Relaxed structures from a DFT study of Ag on Ge's site in GeO2 (P42/mnm)

They can include metastable forms and reference structures, such as a clean host or a free molecule. Learned potentials proposed many of the starting structures, and made any amorphous part.

The perfect supercell (48 Ge and 96 O atoms), relaxed in HSE06:
144
Lattice="0 8.8155 8.5845 8.8155 0 -8.5845 0 8.8155 -8.5845" pbc="T T T"
O 7.465 7.465 -14.307
O 7.962 5.262 -12.876
Ge 6.611 6.612 -12.876
O 5.261 7.962 -12.876
O 7.962 9.669 -12.876
O 7.465 7.465 -11.445
Ge 4.407 8.816 -11.445
O 5.758 10.166 -11.445
O 7.465 11.873 -11.445
O 7.962 5.261 -10.015
Ge 6.611 6.612 -10.015
O 5.261 7.962 -10.015
O 3.554 9.669 -10.015
O 7.962 9.669 -10.015
Ge 6.611 11.019 -10.015
O 5.261 12.37 -10.015
O 7.962 14.077 -10.015
O 7.465 3.057 -8.584
Ge 4.407 4.408 -8.584
O 5.758 5.758 -8.584
O 3.057 7.465 -8.584
O 7.465 7.465 -8.584
Ge 4.407 8.816 -8.584
O 5.758 10.166 -8.584
O 7.465 11.873 -8.584
O 7.962 0.854 -7.153
Ge 6.611 2.204 -7.153
O 5.261 3.554 -7.153
O 3.554 5.261 -7.153
O 7.962 5.261 -7.153
Ge 2.204 6.612 -7.153
Ge 6.611 6.612 -7.153
O 0.853 7.962 -7.153
O 5.261 7.962 -7.153
O 3.554 9.669 -7.153
O 7.962 9.669 -7.153
Ge 2.204 11.019 -7.153
Ge 6.611 11.02 -7.153
O 5.261 12.37 -7.153
O 7.962 14.077 -7.153
Ge 6.611 15.427 -7.153
O 5.758 1.351 -5.722
O 3.057 3.057 -5.722
O 7.465 3.057 -5.722
Ge 4.407 4.408 -5.722
O 1.35 5.758 -5.722
O 5.758 5.758 -5.722
O 3.057 7.465 -5.722
O 7.465 7.465 -5.722
Ge 0 8.816 -5.722
Ge 4.407 8.816 -5.722
O 1.35 10.166 -5.722
O 5.758 10.166 -5.722
O 3.057 11.873 -5.722
O 7.465 11.873 -5.722
Ge 4.407 13.223 -5.722
O 5.758 14.574 -5.722
O 3.554 0.854 -4.292
Ge 2.204 2.204 -4.292
Ge 6.611 2.204 -4.292
O 0.853 3.554 -4.292
O 5.261 3.554 -4.292
O 3.554 5.261 -4.292
O 7.962 5.261 -4.292
Ge 2.204 6.612 -4.292
Ge 6.611 6.612 -4.292
O 0.853 7.962 -4.292
O 5.261 7.962 -4.292
O 3.554 9.669 -4.292
O 7.962 9.669 -4.292
Ge 2.204 11.019 -4.292
Ge 6.611 11.02 -4.292
O 0.853 12.37 -4.292
O 5.261 12.37 -4.292
O 3.554 14.077 -4.292
O 3.057 3.057 -2.861
Ge 0 4.408 -2.861
Ge 4.407 4.408 -2.861
O 1.35 5.758 -2.861
O 5.758 5.758 -2.861
O 3.057 7.465 -2.861
O 7.465 7.465 -2.861
Ge 0 8.816 -2.861
Ge 4.407 8.816 -2.861
O 1.35 10.166 -2.861
O 5.758 10.166 -2.861
O 3.057 11.873 -2.861
O 7.465 11.873 -2.861
Ge 0 13.223 -2.861
Ge 4.407 13.223 -2.861
O 1.35 14.574 -2.861
O 5.758 14.574 -2.861
O 3.057 16.281 -2.861
Ge 2.204 2.204 -1.43
O 0.853 3.554 -1.43
O 3.554 5.261 -1.43
Ge 2.204 6.612 -1.43
Ge 6.611 6.612 -1.43
O 0.853 7.962 -1.43
O 5.261 7.962 -1.43
O 3.554 9.669 -1.43
O 7.962 9.669 -1.43
Ge 2.204 11.02 -1.43
Ge 6.611 11.02 -1.43
O 0.853 12.37 -1.43
O 5.261 12.37 -1.43
O 3.554 14.077 -1.43
Ge 2.204 15.427 -1.43
O 0.853 16.778 -1.43
Ge 0 0 0.001
O 1.35 1.351 0.001
O 3.057 3.057 0.001
Ge 0 4.408 0.001
Ge 4.407 4.408 0.001
O 1.35 5.758 0.001
O 5.758 5.758 0.001
O 3.057 7.465 0.001
O 7.465 7.465 0.001
Ge 0 8.816 0.001
Ge 4.407 8.816 0.001
O 1.35 10.166 0.001
O 5.758 10.166 0.001
O 3.057 11.873 0.001
Ge 0 13.223 0.001
O 1.35 14.574 0.001
O 0.853 3.554 1.431
O 3.554 5.261 1.431
Ge 2.204 6.612 1.431
O 0.853 7.962 1.431
O 5.261 7.962 1.431
O 3.554 9.669 1.431
Ge 2.204 11.02 1.431
O 0.853 12.37 1.431
Ge 0 4.408 2.862
O 1.35 5.758 2.862
O 3.057 7.465 2.862
Ge 0 8.816 2.862
Ge 4.407 8.816 2.862
O 1.35 10.166 2.862
Ge 0 13.223 2.862
Ge 2.204 6.612 4.293
O 0.853 7.962 4.293
Ge 0 8.816 5.724
O 1.35 10.166 5.724

A periodic cell (1 Ag, 47 Ge and 96 O atoms, charge +1), relaxed in HSE06:
144
Lattice="0 8.8155 8.5845 8.8155 0 -8.5845 0 8.8155 -8.5845" pbc="T T T"
O 7.462 7.462 -14.292
O 7.961 5.261 -12.873
Ge 6.611 6.612 -12.861
O 5.26 7.961 -12.873
O 7.959 9.672 -12.849
O 7.464 7.464 -11.434
Ge 4.409 8.818 -11.446
O 5.754 10.17 -11.442
O 7.461 11.876 -11.442
Ge 8.813 13.222 -11.446
O 7.96 5.253 -10.012
Ge 6.61 6.611 -10.01
O 5.252 7.961 -10.012
O 3.548 9.673 -10.019
O 7.96 9.671 -10.006
Ge 6.61 11.02 -10.012
O 5.258 12.373 -10.011
O 7.957 14.082 -10.019
O 7.473 3.04 -8.584
Ge 4.407 4.408 -8.584
O 5.753 5.754 -8.584
O 3.039 7.474 -8.584
O 7.462 7.462 -8.584
Ge 4.406 8.822 -8.584
O 5.753 10.17 -8.584
O 7.461 11.877 -8.584
Ge 8.809 13.224 -8.584
Ge 6.579 2.236 -7.151
O 5.256 3.559 -7.154
O 3.559 5.256 -7.154
O 7.96 5.253 -7.156
Ge 2.235 6.58 -7.151
Ge 6.61 6.611 -7.158
O 5.252 7.961 -7.156
O 7.96 9.671 -7.162
Ge 6.61 11.02 -7.156
O 5.258 12.373 -7.157
O 7.948 0.867 -7.07
O 0.867 7.948 -7.07
O 3.548 9.673 -7.149
Ge 2.22 11.036 -7.121
O 7.957 14.082 -7.149
Ge 6.594 15.411 -7.121
O 5.76 1.352 -5.721
O 3.06 3.06 -5.728
O 7.463 3.055 -5.721
Ge 4.407 4.408 -5.713
O 1.351 5.76 -5.721
O 5.755 5.755 -5.728
O 3.055 7.464 -5.721
O 7.464 7.464 -5.734
Ge -0.001 8.816 -5.658
Ge 4.409 8.818 -5.722
O 1.353 10.169 -5.707
O 5.754 10.17 -5.726
O 3.062 11.879 -5.708
O 7.461 11.876 -5.726
Ge 4.407 13.223 -5.722
Ge 8.813 13.222 -5.722
O 5.752 14.568 -5.708
Ge 6.607 2.208 -4.286
O 5.261 3.554 -4.292
O 3.553 5.262 -4.292
O 7.961 5.261 -4.295
Ge 2.207 6.608 -4.286
Ge 6.611 6.612 -4.307
O 0.856 7.959 -4.264
O 5.26 7.961 -4.295
O 3.554 9.67 -4.288
O 7.959 9.672 -4.319
Ge 2.203 11.019 -4.277
Ge 6.607 11.024 -4.298
O 0.854 12.37 -4.288
O 5.261 12.37 -4.292
O 3.553 14.077 -4.292
Ge 2.207 15.423 -4.298
O 3.062 3.063 -2.876
Ge 0.002 4.409 -2.862
Ge 4.407 4.408 -2.862
O 1.353 5.755 -2.857
O 5.752 5.753 -2.876
O 3.06 7.462 -2.858
O 7.462 7.462 -2.876
Ge 4.406 8.813 -2.862
O 5.76 10.167 -2.862
O 3.06 11.876 -2.855
O 7.463 11.871 -2.862
Ge 4.407 13.223 -2.87
O 1.351 14.576 -2.862
O 5.755 14.571 -2.855
O 3.055 16.279 -2.862
Ge -0.001 8.816 -2.835
O 1.351 10.167 -2.85
Ge 2.22 2.221 -1.462
Ge 6.594 6.595 -1.462
O 7.948 9.683 -1.514
O 0.867 16.764 -1.514
O 0.857 3.549 -1.434
O 3.557 5.258 -1.427
Ge 2.204 6.611 -1.428
O 0.855 7.96 -1.422
O 5.266 7.958 -1.434
O 3.562 9.671 -1.428
Ge 2.204 11.021 -1.425
Ge 6.579 11.051 -1.433
O 0.854 12.378 -1.428
O 5.256 12.375 -1.43
O 3.559 14.072 -1.43
Ge 2.235 15.395 -1.433
Ag -0.001 0 0
O 1.375 1.376 0
O 3.045 3.046 0
Ge 0.006 4.407 0
Ge 4.407 4.408 0
O 1.354 5.754 0
O 5.769 5.77 0
O 7.439 7.44 0
O 3.061 7.461 0
Ge -0.001 8.816 0
Ge 4.408 8.809 0
O 1.352 10.169 0
O 5.775 10.157 0
O 3.061 11.877 0
O 1.341 14.592 0
O 0.857 3.549 1.435
O 3.557 5.258 1.428
Ge 2.204 6.611 1.429
O 0.855 7.96 1.422
O 5.266 7.958 1.435
O 3.562 9.671 1.429
Ge 2.204 11.021 1.426
O 0.854 12.378 1.429
Ge -0.001 8.816 2.836
Ge 0.002 4.409 2.863
O 1.354 5.755 2.858
O 3.06 7.461 2.858
Ge 4.406 8.813 2.863
O 1.351 10.167 2.851
O 0.856 7.959 4.265
O 3.554 9.67 4.289
Ge 2.203 11.019 4.277
O 0.854 12.37 4.289
Ge -0.001 8.816 5.659
O 1.353 10.169 5.708

A periodic cell (1 Ag, 47 Ge and 96 O atoms, net moment 1 μB), relaxed in HSE06:
144
Lattice="0 8.8155 8.5845 8.8155 0 -8.5845 0 8.8155 -8.5845" pbc="T T T"
O 7.466 7.466 -14.286
O 7.962 5.261 -12.869
Ge 6.611 6.611 -12.858
O 5.261 7.962 -12.869
O 7.959 9.666 -12.877
Ge 6.611 11.015 -12.877
O 7.472 11.858 -11.453
O 7.466 7.466 -11.439
Ge 4.406 8.817 -11.443
O 5.753 10.169 -11.443
O 7.963 5.259 -10.015
Ge 6.611 6.611 -10.015
O 5.259 7.963 -10.015
O 3.55 9.673 -10.015
O 7.963 9.668 -10.015
Ge 6.618 11.02 -10.015
O 5.27 12.383 -10.015
O 8.06 13.979 -10.015
O 7.469 3.054 -8.587
O 5.757 5.757 -8.59
O 3.054 7.47 -8.587
O 7.466 7.466 -8.59
Ge 0.016 8.832 -8.58
Ge 4.406 8.817 -8.587
O 5.753 10.169 -8.587
O 7.472 11.858 -8.577
Ge 4.391 13.207 -8.58
O 5.736 14.552 -8.491
O 7.487 16.303 -8.491
Ge 6.611 2.208 -7.153
O 5.264 3.557 -7.152
O 3.557 5.264 -7.152
O 7.962 5.261 -7.161
Ge 2.208 6.611 -7.153
Ge 6.611 6.611 -7.172
O 5.261 7.962 -7.161
O 3.553 9.67 -7.155
O 7.959 9.666 -7.152
Ge 6.611 11.015 -7.153
O 7.968 0.862 -7.149
O 0.861 7.968 -7.149
Ge 2.204 11.019 -7.148
O 5.254 12.361 -7.149
O 7.97 14.068 -7.147
Ge 6.611 15.427 -7.108
O 5.758 1.35 -5.722
O 3.057 3.057 -5.721
O 7.465 3.057 -5.724
Ge 4.405 4.405 -5.726
Ge 8.812 4.411 -5.728
O 1.35 5.758 -5.721
O 5.757 5.757 -5.744
O 3.057 7.465 -5.724
O 7.466 7.466 -5.744
Ge 0.002 8.818 -5.719
Ge 4.411 8.812 -5.728
O 1.35 10.166 -5.724
O 5.758 10.166 -5.724
O 3.057 11.873 -5.724
O 7.465 11.873 -5.721
Ge 4.405 13.221 -5.72
Ge 8.812 13.226 -5.718
O 5.757 14.573 -5.701
O 3.553 0.855 -4.29
O 5.254 3.546 -4.297
O 0.855 3.553 -4.29
O 3.546 5.255 -4.297
O 7.97 5.253 -4.298
Ge 2.2 6.612 -4.293
Ge 6.611 6.611 -4.337
O 0.85 7.959 -4.293
O 5.252 7.97 -4.298
O 3.546 9.677 -4.304
O 7.968 9.677 -4.297
Ge 2.204 11.019 -4.294
Ge 6.611 11.023 -4.293
O 0.861 12.362 -4.304
O 5.264 12.373 -4.293
O 3.557 14.079 -4.293
Ge 2.208 15.427 -4.293
O 5.736 5.736 -2.954
O 7.487 7.487 -2.954
O 3.054 3.055 -2.86
Ge 0.001 4.406 -2.859
Ge 4.391 4.391 -2.865
O 1.353 5.753 -2.858
O 3.043 7.472 -2.869
Ge 0.004 8.819 -2.862
Ge 4.378 8.845 -2.872
O 1.347 10.163 -2.872
O 5.75 10.18 -2.869
O 3.06 11.876 -2.872
O 7.469 11.87 -2.858
Ge 0.029 13.194 -2.872
Ge 4.403 13.219 -2.862
O 1.364 14.566 -2.869
O 5.757 14.572 -2.855
O 3.054 16.285 -2.858
Ge 2.204 2.204 -1.43
O 0.857 3.55 -1.43
O 3.568 5.27 -1.43
Ge 2.205 6.618 -1.43
Ag 6.611 6.611 -1.43
O 0.853 7.963 -1.43
O 5.163 8.06 -1.43
O 3.516 9.706 -1.43
O 7.953 9.655 -1.43
Ge 2.204 11.019 -1.43
Ge 6.605 11.018 -1.43
O 0.891 12.332 -1.43
O 5.26 12.37 -1.43
O 3.555 14.076 -1.43
Ge 2.203 15.421 -1.43
O 0.839 16.768 -1.43
O 1.353 1.353 -0.001
O 3.055 3.055 -0.001
Ge 0.001 4.406 -0.002
O 1.353 5.753 -0.003
O 3.043 7.472 0.008
Ge 0.004 8.819 0.001
Ge 4.378 8.845 0.012
O 1.347 10.163 0.011
O 5.75 10.18 0.008
O 3.06 11.876 0.011
Ge 0.029 13.194 0.012
Ge 4.403 13.219 0.001
O 1.364 14.566 0.008
O 0.855 3.553 1.43
O 3.546 5.255 1.436
Ge 2.2 6.612 1.432
O 0.85 7.959 1.432
O 5.252 7.97 1.438
O 3.546 9.677 1.443
Ge 2.204 11.019 1.433
O 0.861 12.362 1.443
O 1.35 5.758 2.861
O 3.057 7.465 2.863
Ge 0.002 8.818 2.859
Ge 4.411 8.812 2.867
O 1.35 10.166 2.863
O 0.861 7.968 4.288
Ge 2.204 11.019 4.287
Ge 0.016 8.832 5.719
O 1.353 10.168 5.725

A periodic cell (1 Ag, 47 Ge and 96 O atoms, charge -1, net moment 2 μB), relaxed in HSE06:
144
Lattice="0 8.8155 8.5845 8.8155 0 -8.5845 0 8.8155 -8.5845" pbc="T T T"
Ge 8.812 8.812 -17.151
O 7.466 7.466 -14.273
O 7.964 5.259 -12.867
Ge 6.612 6.611 -12.859
O 5.259 7.964 -12.867
O 7.96 9.669 -12.872
O 7.467 11.859 -11.454
O 7.466 7.466 -11.437
Ge 4.406 8.817 -11.444
O 5.754 10.165 -11.442
O 7.963 5.26 -10.015
Ge 6.612 6.611 -10.015
O 5.261 7.962 -10.015
O 3.552 9.67 -10.015
O 7.962 9.67 -10.015
Ge 6.61 11.029 -10.015
O 5.269 12.383 -10.015
O 8.054 13.984 -10.015
O 7.469 3.058 -8.588
O 5.757 5.757 -8.593
O 3.058 7.469 -8.588
O 7.466 7.466 -8.593
Ge 4.406 8.817 -8.586
O 5.754 10.165 -8.588
O 7.467 11.859 -8.575
Ge 4.411 13.226 -8.567
O 5.706 14.521 -8.412
O 7.517 16.333 -8.413
Ge 6.618 2.205 -7.151
O 5.263 3.554 -7.158
O 3.554 5.263 -7.158
O 7.964 5.259 -7.162
Ge 2.206 6.618 -7.151
Ge 6.612 6.611 -7.17
O 5.259 7.964 -7.162
O 3.553 9.669 -7.152
O 7.96 9.669 -7.158
Ge 2.204 11.019 -7.151
Ge 6.605 11.017 -7.151
O 7.989 0.893 -7.131
O 0.893 7.989 -7.131
O 5.234 12.33 -7.131
O 7.976 14.062 -7.142
Ge 6.612 15.427 -7.118
O 5.757 5.757 -5.757
O 7.466 7.466 -5.757
O 5.763 1.344 -5.724
O 3.055 3.054 -5.727
O 7.46 3.063 -5.721
Ge 4.405 4.405 -5.73
Ge 8.813 4.41 -5.724
O 1.344 5.763 -5.724
O 3.064 7.46 -5.721
Ge 0.002 8.817 -5.715
Ge 4.41 8.813 -5.724
O 1.353 10.168 -5.718
O 5.763 10.159 -5.721
O 3.055 11.87 -5.718
O 7.46 11.879 -5.724
Ge 4.405 13.221 -5.715
Ge 8.813 13.225 -5.721
O 5.757 14.572 -5.688
O 3.553 0.854 -4.293
Ge 6.605 2.202 -4.294
O 5.234 3.515 -4.314
O 0.854 3.553 -4.293
O 3.515 5.234 -4.314
O 7.976 5.247 -4.303
Ge 2.202 6.605 -4.294
Ge 6.612 6.611 -4.327
O 0.854 7.96 -4.287
O 5.247 7.976 -4.303
O 3.546 9.677 -4.298
O 7.989 9.708 -4.314
Ge 2.204 11.019 -4.292
Ge 6.618 11.021 -4.294
O 0.862 12.361 -4.298
O 5.263 12.369 -4.287
O 3.554 14.078 -4.287
O 5.706 5.706 -3.033
O 7.517 7.517 -3.033
O 3.057 3.056 -2.859
Ge 0.001 4.406 -2.859
Ge 4.411 4.411 -2.878
O 1.35 5.753 -2.857
O 3.044 7.467 -2.87
Ge 0.005 8.82 -2.859
Ge 4.387 8.836 -2.868
Ge 8.812 8.812 -2.878
O 1.347 10.162 -2.87
O 5.756 10.179 -2.87
O 3.06 11.876 -2.87
O 7.469 11.873 -2.857
Ge 0.021 13.202 -2.868
Ge 4.403 13.218 -2.859
O 1.364 14.571 -2.87
O 5.757 14.572 -2.852
O 3.058 16.285 -2.857
Ge 2.204 2.204 -1.43
O 0.855 3.552 -1.43
O 3.568 5.269 -1.43
Ge 2.214 6.609 -1.43
Ag 6.611 6.611 -1.43
O 0.855 7.961 -1.43
O 5.169 8.053 -1.43
O 3.516 9.706 -1.43
O 7.954 9.655 -1.43
Ge 2.204 11.019 -1.43
Ge 6.614 11.009 -1.43
O 0.891 12.332 -1.43
O 5.261 12.368 -1.43
O 3.553 14.077 -1.43
Ge 2.194 15.429 -1.43
O 0.84 16.769 -1.43
O 1.351 1.351 -0.001
O 3.057 3.056 -0.001
Ge 0.001 4.406 -0.001
O 1.35 5.753 -0.003
O 3.044 7.467 0.009
Ge 0.005 8.82 -0.001
Ge 4.387 8.836 0.007
O 1.347 10.162 0.009
O 5.756 10.179 0.009
O 3.06 11.876 0.009
Ge 0.021 13.202 0.007
Ge 4.403 13.218 -0.001
O 1.364 14.571 0.009
O 0.854 3.553 1.432
Ge 2.202 6.605 1.433
O 0.854 7.96 1.427
O 5.247 7.976 1.443
O 3.546 9.677 1.437
Ge 2.204 11.019 1.432
O 0.862 12.361 1.437
O 3.515 5.234 1.454
O 1.344 5.763 2.863
O 3.064 7.46 2.861
Ge 0.002 8.817 2.855
Ge 4.41 8.813 2.863
O 1.353 10.168 2.857
Ge 2.206 6.618 4.291
O 0.893 7.989 4.27
Ge 2.204 11.019 4.29
O 1.351 10.166 5.725

The perfect supercell (48 Ge and 96 O atoms), relaxed in DD-r2SCAN (24.9% exact exchange):
144
Lattice="0 8.7384 8.5328 8.7384 0 -8.5328 0 8.7384 -8.5328" pbc="T T T"
O 7.402 7.403 -14.221
O 7.889 5.218 -12.799
Ge 6.553 6.554 -12.799
O 5.218 7.89 -12.799
O 7.889 9.587 -12.799
O 7.402 7.403 -11.376
Ge 4.369 8.739 -11.376
O 5.705 10.075 -11.376
O 7.402 11.772 -11.376
O 7.889 5.218 -9.954
Ge 6.553 6.554 -9.954
O 5.218 7.89 -9.954
O 3.52 9.587 -9.954
O 7.889 9.587 -9.954
Ge 6.553 10.923 -9.954
O 5.218 12.259 -9.954
O 7.889 13.957 -9.954
O 7.402 3.033 -8.532
Ge 4.369 4.369 -8.532
O 5.705 5.705 -8.532
O 3.033 7.403 -8.532
O 7.402 7.403 -8.532
Ge 4.369 8.739 -8.532
O 5.705 10.075 -8.532
O 7.402 11.772 -8.532
O 7.889 0.849 -7.11
Ge 6.553 2.185 -7.11
O 5.218 3.521 -7.11
O 3.52 5.218 -7.11
O 7.889 5.218 -7.11
Ge 2.184 6.554 -7.11
Ge 6.554 6.554 -7.11
O 0.848 7.89 -7.11
O 5.218 7.89 -7.11
O 3.52 9.587 -7.11
O 7.889 9.587 -7.11
Ge 2.184 10.923 -7.11
Ge 6.553 10.923 -7.11
O 5.218 12.259 -7.11
O 7.889 13.957 -7.11
Ge 6.553 15.292 -7.11
O 5.705 1.336 -5.688
O 3.033 3.033 -5.688
O 7.402 3.033 -5.688
Ge 4.369 4.369 -5.688
O 1.336 5.705 -5.688
O 5.705 5.705 -5.688
O 3.033 7.403 -5.688
O 7.402 7.403 -5.688
Ge 0 8.739 -5.688
Ge 4.369 8.739 -5.688
O 1.336 10.075 -5.688
O 5.705 10.075 -5.688
O 3.033 11.772 -5.688
O 7.402 11.772 -5.688
Ge 4.369 13.108 -5.688
O 5.705 14.444 -5.688
O 3.52 0.849 -4.266
Ge 2.184 2.185 -4.266
Ge 6.553 2.185 -4.266
O 0.848 3.521 -4.266
O 5.218 3.521 -4.266
O 3.52 5.218 -4.266
O 7.889 5.218 -4.266
Ge 2.184 6.554 -4.266
Ge 6.553 6.554 -4.266
O 0.848 7.89 -4.266
O 5.218 7.89 -4.266
O 3.52 9.587 -4.266
O 7.889 9.587 -4.266
Ge 2.184 10.923 -4.266
Ge 6.553 10.923 -4.266
O 0.848 12.259 -4.266
O 5.218 12.259 -4.266
O 3.52 13.956 -4.266
O 3.033 3.033 -2.844
Ge 0 4.369 -2.844
Ge 4.369 4.369 -2.844
O 1.336 5.705 -2.844
O 5.705 5.705 -2.844
O 3.033 7.403 -2.844
O 7.402 7.403 -2.844
Ge 0 8.739 -2.844
Ge 4.369 8.739 -2.844
O 1.336 10.075 -2.844
O 5.705 10.075 -2.844
O 3.033 11.772 -2.844
O 7.402 11.772 -2.844
Ge 0 13.108 -2.844
Ge 4.369 13.108 -2.844
O 1.336 14.444 -2.844
O 5.705 14.444 -2.844
O 3.033 16.141 -2.844
Ge 2.184 2.185 -1.422
O 0.848 3.521 -1.421
O 3.52 5.218 -1.421
Ge 2.184 6.554 -1.422
Ge 6.553 6.554 -1.421
O 0.848 7.89 -1.422
O 5.218 7.89 -1.421
O 3.52 9.587 -1.422
O 7.889 9.587 -1.421
Ge 2.184 10.923 -1.422
Ge 6.553 10.923 -1.421
O 0.848 12.259 -1.422
O 5.218 12.259 -1.421
O 3.52 13.956 -1.421
Ge 2.184 15.292 -1.421
O 0.848 16.628 -1.421
Ge 0 0 0.001
O 1.336 1.336 0.001
O 3.033 3.033 0.001
Ge 0 4.369 0.001
Ge 4.369 4.369 0.001
O 1.336 5.705 0.001
O 5.705 5.705 0.001
O 3.033 7.403 0.001
O 7.402 7.403 0.001
Ge 0 8.739 0.001
Ge 4.369 8.739 0.001
O 1.336 10.075 0.001
O 5.705 10.075 0.001
O 3.033 11.772 0.001
Ge 0 13.108 0.001
O 1.336 14.444 0.001
O 0.848 3.521 1.423
O 3.52 5.218 1.423
Ge 2.184 6.554 1.423
O 0.848 7.89 1.423
O 5.218 7.89 1.423
O 3.52 9.587 1.423
Ge 2.184 10.923 1.423
O 0.848 12.259 1.423
Ge 0 4.369 2.845
O 1.336 5.705 2.845
O 3.033 7.403 2.845
Ge 0 8.739 2.845
Ge 4.369 8.739 2.845
O 1.336 10.075 2.845
Ge 0 13.108 2.845
Ge 2.184 6.554 4.267
O 0.848 7.89 4.267
Ge 0 8.739 5.689
O 1.336 10.075 5.689

A periodic cell (1 Ag, 47 Ge and 96 O atoms, charge +1), relaxed in DD-r2SCAN (24.9% exact exchange):
144
Lattice="0 8.7384 8.5328 8.7384 0 -8.5328 0 8.7384 -8.5328" pbc="T T T"
O 7.4 7.4 -14.207
O 7.889 5.218 -12.796
Ge 6.554 6.554 -12.784
O 5.217 7.889 -12.796
O 7.887 9.59 -12.772
O 7.401 7.402 -11.366
Ge 4.37 8.74 -11.378
O 5.702 10.078 -11.373
O 7.399 11.775 -11.373
Ge 8.736 13.106 -11.378
O 7.888 5.21 -9.952
O 5.209 7.888 -9.952
O 3.515 9.591 -9.959
Ge 6.552 10.924 -9.952
O 5.215 12.262 -9.952
O 7.886 13.962 -9.959
Ge 6.552 6.553 -9.95
O 7.887 9.589 -9.946
O 7.411 3.015 -8.533
Ge 4.369 4.369 -8.533
O 5.701 5.701 -8.533
O 3.014 7.412 -8.533
O 7.4 7.4 -8.533
Ge 4.368 8.745 -8.533
O 5.7 10.078 -8.533
O 7.398 11.776 -8.533
Ge 8.732 13.108 -8.533
Ge 6.522 2.216 -7.108
O 5.212 3.526 -7.112
O 3.525 5.213 -7.112
O 7.888 5.21 -7.113
Ge 2.216 6.523 -7.108
Ge 6.552 6.553 -7.115
O 5.209 7.888 -7.113
O 3.515 9.591 -7.107
O 7.887 9.589 -7.119
Ge 2.202 10.941 -7.079
Ge 6.552 10.924 -7.113
O 5.215 12.262 -7.113
O 7.886 13.962 -7.107
Ge 6.536 15.275 -7.079
O 7.876 0.862 -7.029
O 0.861 7.877 -7.029
O 5.707 1.337 -5.687
O 3.036 3.036 -5.694
O 7.401 3.031 -5.687
Ge 4.369 4.369 -5.68
O 1.337 5.708 -5.687
O 5.702 5.703 -5.694
O 3.03 7.401 -5.687
O 7.401 7.402 -5.699
Ge 4.37 8.74 -5.688
O 1.338 10.077 -5.674
O 5.702 10.078 -5.692
O 3.038 11.777 -5.674
O 7.399 11.775 -5.692
Ge 4.369 13.108 -5.687
Ge 8.736 13.106 -5.688
O 5.699 14.438 -5.674
Ge 0 8.739 -5.623
Ge 6.549 2.189 -4.26
O 5.218 3.52 -4.267
O 3.52 5.218 -4.267
O 7.889 5.218 -4.27
Ge 2.188 6.55 -4.26
Ge 6.554 6.554 -4.281
O 5.217 7.889 -4.27
O 3.52 9.588 -4.263
O 7.887 9.59 -4.293
Ge 2.184 10.923 -4.251
Ge 6.549 10.927 -4.272
O 0.849 12.259 -4.263
O 5.218 12.259 -4.266
O 3.52 13.957 -4.266
O 0.851 7.887 -4.239
O 3.038 3.039 -2.859
O 5.699 5.7 -2.859
O 7.4 7.4 -2.858
Ge 4.369 13.108 -2.853
Ge 0.002 4.371 -2.845
Ge 4.369 4.369 -2.845
O 1.339 5.702 -2.841
O 3.036 7.399 -2.841
Ge 0 8.739 -2.819
Ge 4.367 8.737 -2.845
O 1.336 10.075 -2.833
O 5.707 10.076 -2.845
O 3.036 11.774 -2.838
O 7.401 11.769 -2.845
O 1.337 14.446 -2.845
O 5.702 14.441 -2.838
O 3.031 16.14 -2.845
Ge 2.202 2.202 -1.454
Ge 6.536 6.536 -1.454
O 7.876 9.6 -1.503
O 0.861 16.615 -1.503
O 0.852 3.515 -1.426
O 3.523 5.215 -1.419
Ge 2.185 6.553 -1.42
O 0.85 7.888 -1.413
O 5.223 7.886 -1.426
O 3.529 9.589 -1.419
Ge 2.185 10.924 -1.417
Ge 6.522 10.954 -1.424
O 0.85 12.267 -1.419
O 5.212 12.264 -1.421
O 3.525 13.951 -1.421
Ge 2.216 15.261 -1.424
Ag 0 0 0
O 1.363 1.363 0
O 3.023 3.023 0
Ge 0.006 4.369 0
Ge 4.369 4.369 0
O 1.34 5.701 0
O 5.715 5.715 0
O 3.038 7.399 0
O 7.375 7.376 0
Ge 0 8.739 0
Ge 4.37 8.732 0
O 1.338 10.077 0
O 5.724 10.065 0
O 3.037 11.776 0
O 1.326 14.462 0
O 0.852 3.515 1.426
O 3.523 5.215 1.419
Ge 2.185 6.553 1.42
O 0.85 7.888 1.414
O 5.223 7.886 1.426
O 3.529 9.589 1.419
Ge 2.185 10.924 1.417
O 0.85 12.267 1.419
Ge 0.002 4.371 2.845
O 1.339 5.702 2.841
O 3.036 7.399 2.841
Ge 0 8.739 2.819
Ge 4.367 8.737 2.845
O 1.336 10.075 2.833
O 0.851 7.887 4.24
Ge 2.188 6.55 4.26
O 3.52 9.588 4.263
Ge 2.184 10.923 4.251
O 0.849 12.259 4.263
Ge 0 8.738 5.623
O 1.338 10.077 5.674
